Relaxed crystal structures

BiAl(BO3)2 (R-3), relaxed in r2SCAN0:
{"group": "R-3", "cell": {"a": 4.743, "c": 15.414}, "sites": [["Bi", "3a", 0, 0, 0], ["Al", "3b", 0, 0, 0.5], ["B", "6c", 0, 0, 0.2359], ["O", "18f", 0.0545, 0.3113, 0.2389]]}

BiAl(BO3)2 (C2), relaxed in r2SCAN0:
{"group": "C2", "cell": {"a": 7.457, "b": 5.428, "c": 6.846, "beta": 106.16}, "sites": [["Bi", "2a", 0, 0, 0], ["Al", "2b", 0, 0.7373, 0.5], ["B", "4c", 0.2474, 0.5819, 0.2813], ["O", "4c", 0.1017, 0.9276, 0.711], ["O", "4c", 0.1588, 0.5589, 0.4249], ["O", "4c", 0.2038, 0.7356, 0.1175]]}
